Relaxed crystal structures

Nb2CCl2 (P-3m1), relaxed in r2SCAN+rVV10:
{"group": "P-3m1", "cell": {"a": 3.381, "c": 8.597}, "sites": [["Nb", "2d", "1/3", "2/3", 0.1168], ["C", "1a", 0, 0, 0], ["Cl", "2d", "1/3", "2/3", 0.676]]}

Nb2GeC (P63/mmc), relaxed in r2SCAN+rVV10:
{"group": "P6_3/mmc", "cell": {"a": 3.257, "c": 12.414}, "sites": [["Nb", "4f", "1/3", "2/3", 0.0937], ["Ge", "2d", "1/3", "2/3", 0.75], ["C", "2a", 0, 0, 0]]}

Nb3WC4 (Pm-3m), relaxed in r2SCAN+rVV10:
{"group": "Pm-3m", "cell": {"a": 4.441}, "sites": [["W", "1a", 0, 0, 0], ["Nb", "3c", 0, 0.5, 0.5], ["C", "1b", 0.5, 0.5, 0.5], ["C", "3d", 0.5, 0, 0]]}

Nb3WC4 (R-3m), relaxed in r2SCAN+rVV10:
{"group": "R-3m", "cell": {"a": 3.143, "c": 30.748}, "sites": [["W", "3a", 0, 0, 0], ["Nb", "3b", 0, 0, 0.5], ["Nb", "6c", 0, 0, 0.2508], ["C", "6c", 0, 0, 0.1242], ["C", "6c", 0, 0, 0.373]]}

Nb2BC (Cmcm), relaxed in r2SCAN+rVV10:
{"group": "Cmcm", "cell": {"a": 3.218, "b": 18.147, "c": 3.139}, "sites": [["Nb", "4c", 0, 0.0718, 0.25], ["Nb", "4c", 0, 0.3079, 0.25], ["B", "4c", 0, 0.4742, 0.25], ["C", "4c", 0, 0.1895, 0.25]]}

Nb4C3 (C2/c), relaxed in r2SCAN+rVV10:
{"group": "C2/c", "cell": {"a": 6.243, "b": 12.587, "c": 5.461, "beta": 124.86}, "sites": [["Nb", "8f", 0.2538, 0.1918, 0.2497], ["Nb", "8f", 0.2362, 0.4347, 0.2286], ["C", "4e", 0, 0.3157, 0.25], ["C", "4e", 0, 0.5618, 0.25], ["C", "4e", 0, 0.8115, 0.25]]}

Nb6C5 (C2/m), relaxed in r2SCAN:
{"group": "C2/m", "cell": {"a": 13.713, "b": 3.154, "c": 6.365, "beta": 103.62}, "sites": [["Nb", "4i", 0.4979, 0, 0.2632], ["Nb", "4i", 0.1721, 0, 0.0902], ["Nb", "4i", 0.1673, 0, 0.5787], ["C", "2c", 0, 0, 0.5], ["C", "4i", 0.6647, 0, 0.3298], ["C", "4i", 0.6671, 0, 0.8359]]}

Nb8C4Cl7 (P3m1), relaxed in r2SCAN+rVV10:
{"group": "P3m1", "cell": {"a": 6.579, "c": 8.76}, "sites": [["C", "1a", 0, 0, 0], ["C", "3d", 0.4992, 0.5008, -0.0027], ["Nb", "1c", "2/3", "1/3", 0.1192], ["Nb", "3d", 0.1659, 0.8341, 0.1191], ["Nb", "1b", "1/3", "2/3", 0.8734], ["Nb", "3d", 0.8326, 0.1674, 0.8713], ["Cl", "1c", "2/3", "1/3", 0.6698], ["Cl", "3d", 0.1669, 0.8331, 0.6674], ["Cl", "3d", 0.8326, 0.1674, 0.3247]]}

TaNbC2 (R-3m), relaxed in r2SCAN+rVV10:
{"group": "R-3m", "cell": {"a": 3.157, "c": 15.475}, "sites": [["Nb", "3a", 0, 0, 0], ["Ta", "3b", 0, 0, 0.5], ["C", "6c", 0, 0, 0.2485]]}

Nb5Ge3C (P63/mcm), relaxed in r2SCAN+rVV10:
{"group": "P6_3/mcm", "cell": {"a": 7.599, "c": 5.475}, "sites": [["Nb", "4d", "1/3", "2/3", 0], ["Nb", "6g", 0.2298, 0, 0.25], ["Ge", "6g", 0.5944, 0, 0.25], ["C", "2b", 0, 0, 0]]}

Nb3V2Ge3C (P63/mcm), relaxed in r2SCAN+rVV10:
{"group": "P6_3/mcm", "cell": {"a": 7.503, "c": 5.225}, "sites": [["V", "4d", "1/3", "2/3", 0], ["Nb", "6g", 0.2345, 0, 0.25], ["Ge", "6g", 0.5896, 0, 0.25], ["C", "2b", 0, 0, 0]]}

Nb3Mo2Ge3C (P63/mcm), relaxed in r2SCAN:
{"group": "P6_3/mcm", "cell": {"a": 7.563, "c": 5.34}, "sites": [["Mo", "4d", "1/3", "2/3", 0], ["Nb", "6g", 0.2317, 0, 0.25], ["Ge", "6g", 0.5932, 0, 0.25], ["C", "2b", 0, 0, 0]]}

Nb3Mo2Si3C (P63/mcm), relaxed in r2SCAN:
{"group": "P6_3/mcm", "cell": {"a": 7.468, "c": 5.225}, "sites": [["Mo", "4d", "1/3", "2/3", 0], ["Nb", "6g", 0.2362, 0, 0.25], ["Si", "6g", 0.5908, 0, 0.25], ["C", "2b", 0, 0, 0]]}

Nb3W2Si3C (P63/mcm), relaxed in r2SCAN:
{"group": "P6_3/mcm", "cell": {"a": 7.439, "c": 5.274}, "sites": [["W", "4d", "1/3", "2/3", 0], ["Nb", "6g", 0.2357, 0, 0.25], ["Si", "6g", 0.5922, 0, 0.25], ["C", "2b", 0, 0, 0]]}

Nb3W2Si3C (P63/mcm), relaxed in r2SCAN+rVV10:
{"group": "P6_3/mcm", "cell": {"a": 7.427, "c": 5.261}, "sites": [["W", "4d", "1/3", "2/3", 0], ["Nb", "6g", 0.236, 0, 0.25], ["Si", "6g", 0.5924, 0, 0.25], ["C", "2b", 0, 0, 0]]}

Nb3W2Si3C (C2/m), relaxed in r2SCAN+rVV10:
{"group": "C2/m", "cell": {"a": 7.365, "b": 12.814, "c": 5.345, "beta": 89.71}, "sites": [["W", "4g", 0, 0.3325, 0], ["Nb", "4h", 0, 0.3335, 0.5], ["W", "4i", 0.2301, 0, 0.2486], ["Nb", "8j", 0.8793, 0.117, 0.2512], ["Si", "4i", 0.5877, 0, 0.2333], ["Si", "8j", 0.7026, 0.2994, 0.2377], ["C", "2a", 0, 0, 0], ["C", "2c", 0, 0, 0.5]]}

Nb3W2Si3C (P4/mmm), relaxed in r2SCAN+rVV10:
{"group": "P4/mmm", "cell": {"a": 3.069, "c": 13.695}, "sites": [["Nb", "1a", 0, 0, 0], ["C", "1c", 0.5, 0.5, 0], ["Nb", "2h", 0.5, 0.5, 0.1645], ["Si", "2g", 0, 0, 0.29], ["W", "2h", 0.5, 0.5, 0.3929], ["Si", "1b", 0, 0, 0.5]]}
